Relaxed structures: amorphous SiO2/HfO2 with an oxide layer of 75% Yb and 25% Dy

Each slab has the added oxide between SiO2 below and HfO2 above. Learned potentials melted, quenched and relaxed it. DFT then relaxed only its middle, for up to 12 steps.

A slab (Dy2Hf24O108Si24Yb6), relaxed in r2SCAN:
164
Lattice="10.5 0 0 0 10.5 0 0 0 29" pbc="T T F"
O 4.016 4.548 5.245
O 9.2 5.596 5.317
O 5.059 8.904 5.326
O 1.372 5.433 5.364
O 3.246 7.139 5.425
O 6.581 5.103 5.451
O 7.426 7.683 5.49
O 5.934 2.507 5.609
O 7.062 10.428 5.563
O 8.515 2.015 5.712
O 2.529 9.743 5.703
Si 2.9 5.617 5.832
O 0.161 3.307 5.885
Si 5.436 4.038 5.917
Si 7.759 6.128 5.899
O 0.315 0.647 6.015
Si 0.003 4.905 6.038
Si 3.629 8.592 5.997
Si 6.535 8.962 5.992
Si 7.073 1.446 6.143
Si 9.963 1.967 6.415
Si 1.467 10.311 6.788
O 5.168 4.098 7.532
O 2.956 5.472 7.458
O 7.894 6.068 7.51
O 0.84 8.974 7.507
O 10.377 5.223 7.637
O 3.792 8.636 7.632
O 6.391 8.9 7.631
O 7.075 1.338 7.761
O 2.117 0.875 7.862
O 9.82 1.981 8.035
O 5.305 6.587 7.991
O 4.625 1.343 8.341
Si 4.356 5.309 8.256
Si 5.158 8.145 8.374
Si 9.157 5.873 8.49
Si 3.185 1.191 9.035
Si 6.079 1.577 8.991
O 9.636 7.378 8.969
Si 0.109 8.697 8.977
O 9.819 10.111 9.358
Si 9.781 1.257 9.486
O 6.401 3.065 9.51
O 8.714 4.733 9.545
O 4.146 5.074 9.816
O 2.743 2.53 9.887
O 5.142 8.514 9.934
O 3.421 0.009 10.123
O 6.079 0.493 10.213
O 8.585 2.059 10.242
Si 7.805 3.53 10.171
O 1.204 8.316 10.165
O 0.496 1.578 10.535
Si 4.884 9.956 10.667
Si 1.602 2.611 11.043
O 1.089 4.205 11.267
O 7.433 4.057 11.603
Si 1.61 7.752 11.625
Yb 3.705 5.006 11.73
O 3.039 7.037 11.932
O 0.432 6.649 12.168
O 4.811 9.785 12.235
O 2.204 2.357 12.504
Si 0.575 5.063 12.594
O 1.528 8.903 12.796
O 5.112 4.66 13.175
O 8.331 8.2 13.294
O 9.706 4.603 13.351
Yb 7.681 3.466 13.469
O 1.906 4.945 13.611
Dy 3.802 8.592 13.588
Yb 10.302 8.4 13.938
O 5.736 7.51 13.972
Si 7.138 8.258 14.346
Yb 2.087 2.741 14.479
O 8.212 1.838 14.732
O 6.749 9.773 14.936
Yb 5.42 5.563 14.968
O 9.675 9.979 15.012
O 7.293 4.607 15.117
O 4.094 10.089 15.223
O 0.332 1.73 15.27
Si 9.391 0.982 15.398
O 0.478 6.995 15.441
Dy 9.252 5.397 15.509
O 3.62 6.938 15.525
O 3.554 3.88 15.552
Hf 2.112 5.506 15.654
O 7.683 7.397 15.653
O 0.605 4.189 15.777
Si 5.531 10.256 15.886
O 5.781 1.164 16.746
O 9.036 1.174 17.065
O 2.32 1.445 17.204
O 5.607 9.163 17.215
O 8.946 3.823 17.323
O 5.65 6.566 17.335
Yb 0.456 2.641 17.37
O 5.684 3.74 17.387
O 2.062 6.543 17.432
O 2.124 9.024 17.42
Hf 7.368 2.535 17.542
Hf 3.827 2.74 17.535
O 9.193 6.467 17.458
O 9.157 8.959 17.526
O 2.242 4.017 17.559
Hf 3.839 7.695 17.556
Hf 7.465 7.663 17.682
Hf 0.372 7.781 17.715
Hf 2.2 0.012 18.759
O 0.401 0.999 18.9
O 4.065 1.105 18.913
O 7.361 1.06 18.941
Hf 5.646 5.158 18.9
Hf 5.65 10.386 18.946
Hf 9.2 10.417 18.863
Hf 9.149 5.075 18.961
Hf 2.077 5.247 19.051
O 7.391 6.235 19.144
O 3.888 6.312 19.067
O 0.361 6.361 19.212
O 7.389 3.698 19.324
O 0.347 3.816 19.348
O 3.977 9.029 19.279
O 7.293 8.999 19.321
O 3.956 3.766 19.354
O 0.406 9.043 19.363
O 2.149 4.9 20.997
O 5.651 4.901 20.996
O 9.149 4.9 20.995
O 2.148 10.152 21.009
O 5.651 10.151 21.006
O 9.147 10.152 21.011
O 2.149 2.371 21.196
O 5.646 2.372 21.197
O 9.147 2.373 21.197
O 2.149 7.626 21.201
O 5.647 7.625 21.2
O 9.149 7.625 21.201
Hf 0.399 3.486 21.478
Hf 3.898 3.485 21.48
Hf 7.397 3.487 21.478
Hf 0.399 8.739 21.493
Hf 3.899 8.738 21.491
Hf 7.398 8.739 21.492
Hf 2.148 0.902 22.591
Hf 5.648 0.9 22.59
Hf 9.147 0.904 22.592
Hf 2.148 6.147 22.583
Hf 5.647 6.148 22.583
Hf 9.148 6.146 22.583
O 0.398 2.048 23.008
O 3.896 2.046 23.011
O 7.396 2.048 23.009
O 0.398 4.851 22.953
O 3.899 4.851 22.953
O 7.401 4.853 22.953
O 0.398 7.292 23.012
O 3.897 7.292 23.013
O 7.396 7.292 23.011
O 0.399 10.106 22.968
O 3.902 10.104 22.965
O 7.396 10.105 22.967

A slab (Dy2Hf24O108Si24Yb6), relaxed in r2SCAN:
164
Lattice="10.5 0 0 0 10.5 0 0 0 29" pbc="T T F"
O 4.233 2.712 5.121
O 6.726 3.791 5.051
O 1.91 1.123 5.511
O 9.252 4.657 5.548
Si 5.255 3.833 5.737
O 4.84 5.424 5.715
O 0.233 6.815 5.865
O 0.331 9.541 5.886
Si 3.357 1.663 6.038
Si 7.985 3.82 6.079
O 4.16 0.255 6.265
O 8.543 8.26 6.34
O 8.288 2.269 6.398
Si 10.364 5.351 6.503
Si 10.164 8.204 6.5
Si 1.011 0.326 6.612
O 1.026 4.237 6.646
O 6.202 9.382 6.739
O 4.175 7.852 6.871
Si 4.406 6.244 7.081
Si 4.647 9.438 7.119
O 10.489 1.35 7.318
O 2.946 2.609 7.319
O 5.408 3.419 7.333
Si 7.622 9.087 7.393
O 7.623 4.59 7.47
O 3.037 5.492 7.472
Si 8.918 1.454 7.636
Si 2.288 4.052 7.647
O 8.337 10.475 7.73
O 1.908 10.267 7.837
O 9.9 5.67 8.035
O 10.433 8.205 8.114
Si 6.268 4.406 8.323
O 5.475 5.844 8.29
O 4.267 9.809 8.66
O 7.386 8.302 8.778
O 8.599 2.178 9.034
Si 10.288 6.881 9.041
O 1.609 3.946 9.126
Si 2.756 10.017 9.193
O 6.885 3.966 9.76
O 2.284 8.653 9.94
O 1.003 6.329 10.005
O 2.768 0.81 10.135
O 9.118 7.06 10.133
Si 8.273 3.198 10.248
Si 7.963 8.189 10.293
O 9.67 4.126 10.405
Si 0.752 4.48 10.381
O 4.005 3.199 10.675
Si 1.765 7.578 11.039
O 8.716 9.474 11.022
Si 3.593 1.731 11.191
O 5.186 5.797 11.261
O 6.745 7.884 11.258
O 7.966 2.379 11.591
O 1.538 4.372 11.73
O 0.536 8.263 11.797
O 4.815 0.863 11.927
Hf 3.621 4.816 11.851
O 2.776 6.729 11.861
Si 6.12 6.702 12.211
Si 9.883 9.336 12.24
O 10.483 0.285 12.498
O 2.66 1.935 12.521
Dy 7.011 0.8 12.61
O 7.306 5.867 12.886
O 5.193 7.522 13.278
O 4.473 4.351 13.528
O 9.154 8.727 13.547
Hf 3.806 1.102 13.889
Yb 10.316 1.637 14.069
O 5.781 1.972 14.142
O 8.387 0.666 14.324
O 3.716 9.635 14.268
Si 4.976 8.546 14.507
Yb 8.154 5.078 14.577
O 6.322 9.509 14.582
O 9.002 3.19 14.655
Si 5.15 3.455 14.676
O 2.04 1.071 14.849
Hf 8.322 9.271 15.293
O 3.822 2.745 15.356
O 6.424 4.108 15.387
O 7.572 7.332 15.705
O 4.447 7.764 15.806
Yb 7.633 2.057 16.031
Dy 1.746 9.642 16.008
O 0.303 1.024 16.281
O 0.78 4.081 16.325
O 10.125 8.511 16.269
Hf 1.909 2.53 16.42
O 8.387 0.133 16.823
O 8.628 5.27 16.763
Si 7.609 6.507 17.072
O 6.192 2.171 17.615
O 3.283 9.752 17.607
O 6.163 6.17 17.762
Yb 4.644 7.91 17.841
O 3.191 2.283 17.881
O 8.817 2.51 17.967
O 5.969 9.5 18.007
Hf 9.956 0.794 18.121
Hf 10.087 4.28 18.071
O 0.868 9.667 18.077
O 0.502 6.196 18.171
Yb 4.723 0.817 18.258
O 0.761 2.522 18.254
Hf 10.12 8.047 18.271
O 8.212 7.335 18.401
O 9.007 9.715 19.163
O 8.406 4.681 19.33
O 3.056 7.687 19.31
Yb 7.142 2.767 19.407
O 3.038 4.468 19.486
Hf 7.101 9.492 19.597
Hf 2.156 9.662 19.64
Hf 2.202 2.623 19.66
Hf 6.935 5.904 19.707
Hf 1.907 6.029 19.68
O 3.302 0.784 19.939
O 6.218 0.771 20.018
O 0.57 4.32 20.049
O 0.676 0.772 20.064
O 5.865 4.344 20.119
O 6.052 7.79 20.098
O 0.613 7.919 20.107
O 1.875 2.573 21.738
O 7.125 2.576 21.737
O 1.873 6.063 21.739
O 7.124 6.066 21.739
O 1.871 9.564 21.735
O 7.121 9.569 21.734
O 4.597 2.566 21.938
O 9.846 2.567 21.932
O 4.595 6.064 21.939
O 9.845 6.066 21.935
O 4.593 9.562 21.932
O 9.844 9.567 21.926
Hf 0.459 0.817 22.218
Hf 5.707 0.814 22.219
Hf 0.461 4.317 22.222
Hf 5.712 4.316 22.226
Hf 0.458 7.816 22.218
Hf 5.707 7.814 22.221
Hf 3.123 2.563 23.325
Hf 8.373 2.565 23.322
Hf 3.121 6.061 23.327
Hf 8.373 6.066 23.324
Hf 3.12 9.56 23.322
Hf 8.372 9.566 23.318
O 1.825 0.817 23.692
O 4.265 0.808 23.745
O 7.076 0.82 23.691
O 9.517 0.814 23.743
O 1.828 4.316 23.7
O 7.079 4.319 23.701
O 9.521 4.314 23.745
O 1.824 7.813 23.694
O 4.266 7.813 23.749
O 7.077 7.82 23.692
O 9.517 7.819 23.744
O 4.271 4.312 23.751

A slab (Dy2Hf24O108Si24Yb6), relaxed in r2SCAN:
164
Lattice="10.5 0 0 0 10.5 0 0 0 30" pbc="T T F"
O 2.177 1.953 5.356
O 4.917 3.121 5.618
O 10.025 1.533 5.774
O 7.594 2.522 5.87
O 1.139 9.95 5.876
O 7.888 10.375 6.003
Si 1.027 1.058 6.134
Si 3.613 2.255 6.129
O 4.228 0.771 6.303
Si 8.544 1.323 6.418
O 7.317 7.693 6.4
Si 6.32 3.353 6.455
O 6.665 4.953 6.462
O 0.892 7.412 6.614
O 9.104 5.886 6.735
O 3.289 8.769 6.754
Si 1.653 8.799 6.923
O 0.946 4.78 6.957
Si 7.544 6.204 7.042
Si 7.343 9.203 7.003
Si 0.102 6.146 7.264
Si 4.272 9.977 7.272
O 3.107 3.1 7.429
O 5.803 9.532 7.394
O 1.308 1.248 7.739
O 6.145 2.661 7.933
Si 2.081 4.221 7.964
O 8.712 1.345 8.063
O 3.034 5.487 8.319
O 8.376 9.32 8.283
O 1.35 9.315 8.464
O 7.179 6.339 8.621
O 3.615 0.023 8.657
O 10.498 6.438 8.844
Si 2.012 0.276 8.851
Si 8.544 0.18 9.187
O 1.25 4.085 9.379
Si 5.579 3.014 9.468
O 4.19 3.83 9.782
Si 3.785 5.398 9.77
Si 0.092 5.172 9.886
Si 6.775 5.684 10.03
O 5.165 6.233 9.972
O 7.261 0.206 10.141
O 6.681 4.058 10.083
O 9.795 0.199 10.205
O 1.873 0.85 10.317
O 5.281 1.656 10.257
O 9.317 4.328 10.287
O 2.998 6.06 11.036
Si 5.958 0.42 11.072
O 7.277 6.455 11.331
O 0.518 5.722 11.408
O 5.168 9.553 11.465
Si 9.543 0.219 11.816
Si 1.936 1.183 11.887
Dy 5.495 7.408 12.013
Si 1.833 6.381 12.135
O 1.282 2.574 12.22
Yb 10.04 3.598 12.162
O 9.05 1.682 12.299
O 1.786 8.022 12.28
O 8.659 9.513 12.315
O 0.666 10.452 12.447
O 3.291 0.85 12.591
O 6.274 0.971 12.568
O 4.921 5.738 13.184
Si 1.153 9.061 13.384
O 1.95 5.758 13.593
Yb 4.668 10.371 13.753
Dy 7.408 2.212 13.892
O 9.109 3.791 14.039
O 5.999 8.401 14.061
O 10.411 8.374 14.152
Yb 8.182 8.846 14.181
O 2.281 9.673 14.367
Si 5.171 5.042 14.574
O 6.679 4.477 14.797
O 8.172 0.515 14.934
O 5.467 1.541 14.93
O 4.085 3.815 14.869
O 8.427 6.942 15.394
Hf 8.657 4.929 15.543
Yb 2.355 5.838 15.612
Si 4.481 2.486 15.777
O 4.667 6.132 15.774
O 4.311 9.413 16.028
O 0.198 5.566 16.124
O 3.192 1.591 16.231
Hf 5.628 8.027 16.227
Hf 10.156 7.667 16.312
O 1.648 7.944 16.279
O 7.154 9.207 16.371
O 9.577 9.544 16.379
Hf 2.388 9.839 16.483
Si 8.221 10.444 16.465
O 5.224 3.085 17.101
O 8.211 3.875 17.067
O 2.562 4.317 17.209
O 1.067 0.659 17.325
O 7.821 0.962 17.624
Hf 1.938 2.418 17.766
O 5.632 7.125 18.051
Yb 4.473 5.283 18.247
O 9.874 6.888 18.168
Hf 6.867 2.976 18.258
Hf 0.79 5.349 18.313
O 2.491 6.517 18.333
O 0.41 3.445 18.387
O 2.856 9.595 18.488
O 9.345 9.417 18.991
O 6.029 9.58 18.994
O 6.105 4.413 19.165
Yb 0.594 0.038 19.44
O 2.697 1.726 19.442
Hf 4.368 0.001 19.563
Hf 7.793 0.057 19.623
O 6.052 1.59 19.597
O 9.397 1.423 19.805
Hf 2.599 7.572 20.075
Hf 6.103 7.619 20.066
Hf 9.413 7.639 20.084
O 0.723 5.903 20.234
O 4.238 6.081 20.261
O 7.796 6.271 20.256
O 0.868 8.544 20.276
O 4.238 8.697 20.5
O 7.709 8.729 20.631
O 0.786 3.38 21.223
O 4.256 3.387 21.215
O 7.797 3.396 21.157
O 4.242 0.837 21.387
O 0.891 0.861 21.422
O 7.634 0.88 21.474
Hf 2.51 2.416 21.637
Hf 9.545 2.39 21.594
Hf 6.031 2.463 21.629
O 2.505 6.846 22.009
O 6.007 6.845 22.003
O 9.519 6.842 22.007
Hf 0.777 5.308 22.207
Hf 4.277 5.311 22.206
Hf 7.782 5.309 22.205
O 2.526 4.323 22.704
O 6.027 4.325 22.702
O 9.526 4.319 22.713
O 2.51 9.416 22.685
O 6.016 9.418 22.673
O 9.51 9.412 22.688
Hf 0.756 0.015 23.233
Hf 4.257 0.017 23.222
Hf 7.758 0.017 23.234
O 9.517 1.349 23.405
O 2.516 1.353 23.387
O 6.014 1.353 23.39
Hf 2.513 7.748 23.814
Hf 9.516 7.745 23.815
Hf 6.014 7.753 23.809
O 4.266 6.498 23.946
O 7.767 6.5 23.943
O 0.767 6.494 23.952
O 0.762 8.935 24.534
O 4.269 8.939 24.525
O 7.756 8.938 24.534

A slab (Dy2Hf24O108Si24Yb6), relaxed in r2SCAN:
164
Lattice="10.5 0 0 0 10.5 0 0 0 29" pbc="T T F"
O 7.251 0.693 5.214
O 0.292 7.362 5.244
O 4.544 0.043 5.297
O 9.718 9.804 5.329
O 3.735 7.748 5.439
O 1.915 9.595 5.369
O 5.562 2.706 5.687
O 0.119 4.393 5.662
Si 0.486 8.895 5.814
Si 3.477 9.357 5.819
Si 8.717 0.44 5.945
Si 5.759 1.071 5.851
O 9.642 1.796 5.944
O 4.323 5.068 5.944
Si 0.344 5.976 6.141
Si 3.5 6.407 6.401
Si 5.507 4.121 6.559
O 1.92 6.02 6.618
Si 10.071 3.192 6.656
O 6.832 5.11 6.691
O 9.479 6.137 7.07
O 5.866 0.78 7.447
O 8.721 3.647 7.421
O 0.529 8.757 7.448
O 3.595 9.379 7.448
O 8.28 10.356 7.417
Si 8.234 5.179 7.558
O 4.152 6.838 7.828
O 6.113 8.684 7.833
O 0.654 3.058 7.872
O 5.189 3.599 8.067
Si 6.819 10.139 8.1
Si 4.563 8.34 8.252
O 0.574 0.648 8.444
Si 0.458 9.596 8.82
O 8.071 5.74 9.007
Si 0.697 2.111 9.151
O 7.138 2.861 9.585
O 9.574 9.043 9.6
Si 5.661 3.619 9.659
O 6.943 10.382 9.707
O 4.363 8.351 9.868
O 1.622 9.225 9.874
O 9.845 2.503 9.963
O 1.935 2.259 10.083
O 6.106 5.097 10.428
Si 8.421 2.86 10.547
Si 7.674 5.601 10.531
O 4.685 2.843 10.626
Si 9.198 8.382 11.05
O 8.277 7.025 11.094
Si 7.299 0.182 11.233
O 8.466 4.342 11.267
O 3.124 6.385 11.431
Si 3.991 7.79 11.366
O 8.232 1.533 11.529
Si 1.444 9.271 11.493
Yb 3.071 2.165 11.739
O 0.125 8.311 11.842
O 8.306 9.537 11.852
O 1.114 0.241 12.064
O 2.898 8.839 12.063
O 6.004 0.372 12.155
O 5.31 7.69 12.257
O 2.785 3.997 12.698
Si 2.575 5.633 12.787
O 1.017 5.99 13.111
Dy 9.939 0.929 13.256
Si 5.823 1.049 13.642
O 4.468 1.934 13.596
O 0.936 2.28 13.828
O 7.156 1.982 13.944
Dy 5.96 6.522 13.889
O 8.208 6.81 13.943
O 3.689 5.848 14.002
Hf 9.951 5.711 14.35
O 8.655 4.096 14.535
O 5.994 4.331 14.52
Yb 3.906 3.779 14.583
O 9.933 9.875 14.705
O 5.802 10.361 14.723
Si 7.273 3.358 14.886
Yb 8.371 8.479 15.239
Si 0.953 2.95 15.303
O 0.711 4.529 15.326
O 6.173 7.84 15.618
O 3.006 8.055 15.705
O 10.063 7.171 15.769
Yb 1.268 9.334 15.812
O 2.976 0.137 15.949
O 2.495 2.782 15.948
Hf 4.542 9.307 15.937
O 10.321 2.153 16.151
O 6.981 2.803 16.393
O 8.335 8.463 17.433
O 4.921 0.298 17.541
O 1.076 0.249 17.642
Hf 2.929 1.451 17.556
O 4.745 5.633 17.591
O 1.109 8.259 17.632
O 8.256 5.797 17.68
Yb 2.914 6.954 17.72
O 4.65 8.323 17.692
O 1.05 5.704 17.776
Yb 6.447 7.096 17.766
O 8.215 0.766 17.885
Hf 9.942 7.038 17.903
Hf 10.099 1.661 18.039
Hf 6.358 1.751 17.975
O 4.411 2.76 18.131
O 1.519 2.662 18.493
O 9.649 3.356 18.977
O 6.647 3.31 19.175
Hf 1.043 4.436 19.245
Hf 4.807 4.473 19.161
Hf 8.212 9.653 19.207
Hf 8.148 4.639 19.284
Hf 1.227 9.498 19.291
Hf 4.697 9.575 19.295
O 9.898 8.451 19.444
O 6.521 8.555 19.378
O 2.991 0.458 19.528
O 2.927 8.378 19.481
O 2.941 5.31 19.616
O 6.358 0.553 19.724
O 6.397 5.779 19.707
O 9.911 5.78 19.742
O 10.016 0.475 19.75
O 1.184 4.577 21.36
O 4.684 4.575 21.358
O 8.181 4.577 21.361
O 1.185 9.828 21.357
O 4.682 9.824 21.359
O 8.181 9.827 21.356
O 1.184 1.854 21.553
O 4.683 1.851 21.553
O 8.182 1.853 21.552
O 1.182 7.102 21.551
O 4.683 7.099 21.553
O 8.182 7.102 21.552
Hf 2.932 0.737 21.844
Hf 6.432 0.737 21.843
Hf 9.933 0.739 21.84
Hf 2.932 5.986 21.841
Hf 6.432 5.986 21.844
Hf 9.932 5.988 21.844
Hf 1.184 3.322 22.944
Hf 4.684 3.321 22.942
Hf 8.183 3.322 22.943
Hf 1.184 8.572 22.94
Hf 4.683 8.57 22.942
Hf 8.183 8.573 22.94
O 2.934 4.613 23.315
O 6.431 4.613 23.316
O 9.933 4.616 23.317
O 2.932 9.863 23.316
O 6.433 9.863 23.315
O 9.932 9.866 23.309
O 2.933 2.172 23.37
O 6.434 2.172 23.369
O 9.933 2.174 23.368
O 2.932 7.422 23.366
O 6.433 7.422 23.369
O 9.933 7.425 23.368

A slab (Dy2Hf24O108Si24Yb6), relaxed in r2SCAN:
164
Lattice="10.5 0 0 0 10.5 0 0 0 29" pbc="T T F"
O 6.674 5.241 5.251
O 9.338 4.465 5.391
O 5.724 2.921 5.495
O 8.583 6.984 5.48
O 5.652 0.36 5.624
O 3.814 4.537 5.706
O 0.122 8.522 5.722
O 7.84 9.416 5.718
O 0.932 2.723 5.767
Si 5.435 4.437 5.949
Si 8.158 5.497 5.88
O 5.369 8.294 5.871
O 1.144 0.239 5.965
O 3.397 1.702 6.058
O 3.029 6.829 6.087
Si 9.041 8.372 6.136
Si 5.002 1.686 6.241
Si 0.051 3.935 6.345
Si 6.322 9.556 6.284
Si 1.845 1.586 6.467
O 1.177 5.092 6.567
O 2.973 9.179 6.612
Si 1.333 9.261 6.569
Si 2.759 5.348 6.668
Si 4.019 7.942 6.702
O 5.596 4.886 7.511
O 8.157 5.403 7.508
O 9.838 3.473 7.74
O 5.412 1.902 7.786
O 8.956 8.503 7.758
O 6.14 9.698 7.902
O 1.737 1.59 8.087
O 4.577 7.365 8.139
O 0.969 8.95 8.126
O 3.217 5.222 8.251
Si 8.679 4.283 8.558
Si 4.744 5.787 8.564
O 9.903 0.354 8.82
Si 9.995 9.21 8.771
O 7.448 3.324 9.016
O 3.79 0.046 9.195
Si 4.737 1.405 9.172
Si 2.014 2.261 9.533
O 9.612 5.143 9.547
Si 6.33 9.66 9.522
O 3.641 2.499 9.636
O 1.311 3.685 9.771
O 6.092 0.792 9.931
O 5.537 5.385 9.912
O 7.807 9.509 10.082
O 10.299 8.495 10.231
Dy 8.506 0.976 10.326
Si 6.52 4.116 10.297
O 2.538 8.407 10.298
Si 0.44 4.877 10.427
O 5.216 8.873 10.439
Si 3.684 9.484 10.435
O 1.237 6.244 10.594
O 1.507 1.249 10.752
Si 1.12 7.838 10.946
O 5.79 3.009 11.136
O 7.748 4.72 11.136
O 10.342 4.356 11.843
O 3.452 10.342 11.85
Si 2.4 1.127 12.129
Si 8.791 4.151 12.245
O 8.669 2.464 12.324
O 3.033 2.533 12.419
O 1.149 8.128 12.51
O 7.663 0.291 13.137
Yb 4.93 2.829 13.104
O 1.669 0.563 13.482
O 8.271 4.809 13.561
Si 8.433 1.569 13.795
Yb 5.815 9.738 13.751
O 4.288 8.147 13.883
Yb 2.292 8.938 14.016
O 4.968 1.077 14.259
O 9.919 1.35 14.458
O 4.148 3.67 14.778
O 7.694 2.508 14.906
Si 0.894 0.911 14.978
O 0.17 4.562 15.07
Hf 8.815 4.286 15.421
Yb 2.201 4.3 15.488
O 6.197 9.01 15.588
O 0.985 9.945 15.619
O 1.669 2.053 15.847
O 7.737 5.775 15.937
O 2.913 6.281 15.866
Hf 4.493 7.665 15.871
O 3.353 9.278 15.93
Yb 4.691 2.113 16.188
O 5.881 7.207 17.411
Dy 7.275 9.405 17.419
O 6.062 0.947 17.467
O 3.553 3.626 17.482
O 6.137 3.901 17.538
O 3.512 0.891 17.577
O 8.762 3.956 17.597
Hf 2.328 9.529 17.65
O 8.643 0.795 17.672
O 1.109 4.188 17.67
Hf 7.347 5.829 17.838
O 8.494 7.57 17.782
O 3.532 7.788 17.84
Yb 2.056 6.203 18.01
Hf 2.001 2.342 18.119
Hf 7.365 2.38 18.122
O 0.903 8.12 18.09
O 1.014 0.467 18.226
O 5.854 9.332 19.129
Hf 4.767 0.586 19.21
Hf 9.854 0.758 19.245
Hf 4.744 4.051 19.166
Hf 10.084 4.23 19.193
Hf 4.888 7.505 19.243
Hf 9.822 7.578 19.224
O 5.924 5.748 19.42
O 0.552 2.491 19.516
O 0.549 5.952 19.472
O 5.884 2.35 19.559
O 3.432 5.804 19.605
O 8.588 5.795 19.616
O 3.26 9.607 19.577
O 3.325 2.389 19.705
O 8.589 2.415 19.722
O 8.981 9.431 19.67
O 4.548 0.635 21.321
O 9.799 0.644 21.326
O 4.542 4.139 21.317
O 9.793 4.153 21.323
O 4.549 7.634 21.324
O 9.801 7.658 21.333
O 2.018 0.642 21.518
O 7.268 0.643 21.522
O 2.013 4.142 21.509
O 7.265 4.148 21.516
O 2.019 7.645 21.521
O 7.271 7.647 21.528
Hf 3.129 2.393 21.798
Hf 8.378 2.397 21.803
Hf 3.133 5.891 21.8
Hf 8.383 5.897 21.812
Hf 3.134 9.392 21.805
Hf 8.387 9.397 21.817
Hf 0.545 0.646 22.911
Hf 5.794 0.64 22.909
Hf 0.545 4.145 22.906
Hf 5.791 4.141 22.904
Hf 0.551 7.647 22.916
Hf 5.796 7.639 22.913
O 1.688 2.396 23.328
O 4.494 2.392 23.275
O 6.936 2.393 23.328
O 9.745 2.404 23.277
O 1.695 5.891 23.327
O 4.498 5.884 23.278
O 6.941 5.89 23.337
O 9.752 5.901 23.286
O 1.694 9.397 23.333
O 4.499 9.389 23.282
O 6.94 9.393 23.339
O 9.751 9.405 23.297

A slab (Dy2Hf24O108Si24Yb6), relaxed in r2SCAN:
164
Lattice="10.5 0 0 0 10.5 0 0 0 29" pbc="T T F"
O 9.456 5.36 5.25
O 4.896 7.964 5.246
O 6.75 5.894 5.271
O 4.37 0.25 5.546
O 0.571 7.324 5.546
O 1.628 4.806 5.632
O 2.514 9.02 5.647
O 4.18 5.397 5.704
Si 5.356 6.507 5.865
O 6.089 2.103 6.013
O 3.513 2.834 5.991
Si 0.357 5.767 5.985
Si 4.083 9.208 5.97
O 0.042 10.028 6
Si 8.049 5.33 6.077
Si 1.043 8.726 6.207
Si 3.06 4.377 6.305
Si 4.574 1.642 6.364
O 7.927 3.803 6.585
O 8.487 1.21 6.782
Si 7.349 2.369 6.993
Si 9.803 0.37 7.204
O 8.207 6.273 7.397
O 5.62 6.753 7.447
O 0.142 5.611 7.606
O 4.476 9.098 7.551
O 1.114 8.47 7.799
O 0.369 1.413 7.909
O 2.906 4.525 7.928
O 4.504 1.344 7.969
O 9.441 9.755 8.333
Si 4.758 7.742 8.385
O 6.78 2.412 8.53
Si 9.351 6.058 8.511
O 3.315 7.041 8.551
Si 0.017 8.71 8.957
Si 2.648 5.616 9.137
Si 5.512 1.61 9.197
O 9.679 7.446 9.253
Si 0.872 1.009 9.468
O 2.251 1.879 9.54
O 5.596 8.092 9.706
O 0.879 9.869 9.837
O 8.802 5.328 9.858
O 5.798 0.224 9.992
O 1.391 6.161 9.98
O 4.746 2.597 10.212
O 3.093 4.511 10.395
Si 3.17 2.833 10.488
O 10.402 1.581 10.651
Si 5.493 9.325 10.765
Si 8.568 6.05 11.339
O 4.024 9.151 11.442
O 8.848 7.671 11.54
O 7.13 5.716 11.899
O 6.65 9.121 11.891
O 2.737 2.465 11.966
Yb 1.699 5.89 12.016
Si 9.936 1.243 12.169
O 9.786 5.338 12.246
O 3.835 6.53 12.244
O 9.053 10.354 12.173
Si 8.208 8.941 12.351
Si 3.46 8.111 12.613
O 9.263 2.66 12.653
Yb 5.402 4.996 12.719
O 1.843 7.93 12.746
O 5.924 2.926 13.028
O 0.621 0.987 13.284
Si 9.833 4.041 13.296
O 1.017 4.055 13.445
Hf 2.15 2.261 13.832
O 8.225 8.57 13.913
O 4.293 8.653 13.915
O 3.748 3.777 14.027
Si 4.968 2.566 14.231
O 3.944 1.237 14.289
O 5.6 5.941 14.628
Yb 6.256 7.958 14.727
O 9.351 4.369 14.772
Dy 0.002 9.445 14.799
O 6.186 10.281 15.249
O 2.07 9.786 15.452
Hf 3.968 9.977 15.549
O 8.951 0.24 15.725
O 5.458 2.91 15.716
O 1.857 2.738 15.774
Yb 0.632 4.68 15.879
Yb 4.191 4.884 15.872
O 2.304 5.973 16.008
O 10.076 7.828 16.053
Si 7.504 10.201 16.182
O 4.832 8.294 16.399
O 7.477 8.64 16.768
O 3.882 0.653 17.428
O 7.228 0.677 17.54
O 0.387 3.436 17.616
O 3.743 3.447 17.631
O 7.397 3.511 17.649
O 0.493 0.83 17.723
O 0.25 5.926 17.673
Hf 2.061 2.207 17.807
Dy 9.094 2.188 17.757
Yb 5.63 2.325 17.771
O 4.16 6.007 17.758
O 7.378 6.349 17.81
Hf 2.141 7.081 17.777
Hf 9.236 7.439 17.773
Hf 5.63 7.425 18.055
O 0.747 8.397 18.405
O 3.429 8.43 18.582
O 8.935 9.018 19.011
Hf 7.408 4.797 19.214
Hf 0.277 10.121 19.235
Hf 4.001 10.167 19.237
Hf 0.295 4.698 19.315
Hf 3.885 4.675 19.313
O 5.827 8.984 19.251
Hf 7.379 10.21 19.353
O 2.074 3.487 19.466
O 9.119 3.646 19.501
O 5.623 3.718 19.456
O 2.197 0.65 19.636
O 2.147 6.095 19.575
O 9.1 0.922 19.698
O 5.637 0.961 19.696
O 9.196 6.205 19.703
O 5.626 6.235 19.778
O 0.392 5.019 21.365
O 3.898 5.02 21.367
O 7.392 5.016 21.369
O 0.391 10.269 21.365
O 3.901 10.269 21.366
O 7.392 10.267 21.369
O 0.391 2.292 21.558
O 3.894 2.294 21.56
O 7.391 2.292 21.566
O 0.393 7.543 21.557
O 3.896 7.544 21.561
O 7.394 7.542 21.563
Hf 2.143 1.18 21.849
Hf 2.144 6.429 21.849
Hf 5.642 1.176 21.854
Hf 9.141 1.177 21.852
Hf 5.644 6.427 21.853
Hf 9.142 6.428 21.851
Hf 0.393 3.763 22.947
Hf 3.893 3.763 22.95
Hf 0.395 9.013 22.948
Hf 3.897 9.013 22.95
Hf 7.392 3.763 22.952
Hf 7.395 9.012 22.952
O 2.142 5.056 23.319
O 5.643 5.053 23.326
O 9.141 5.055 23.323
O 2.144 10.306 23.318
O 5.644 10.303 23.328
O 9.143 10.305 23.325
O 2.141 2.615 23.373
O 5.64 2.613 23.38
O 9.143 2.615 23.377
O 2.144 7.866 23.375
O 5.645 7.862 23.379
O 9.146 7.865 23.375
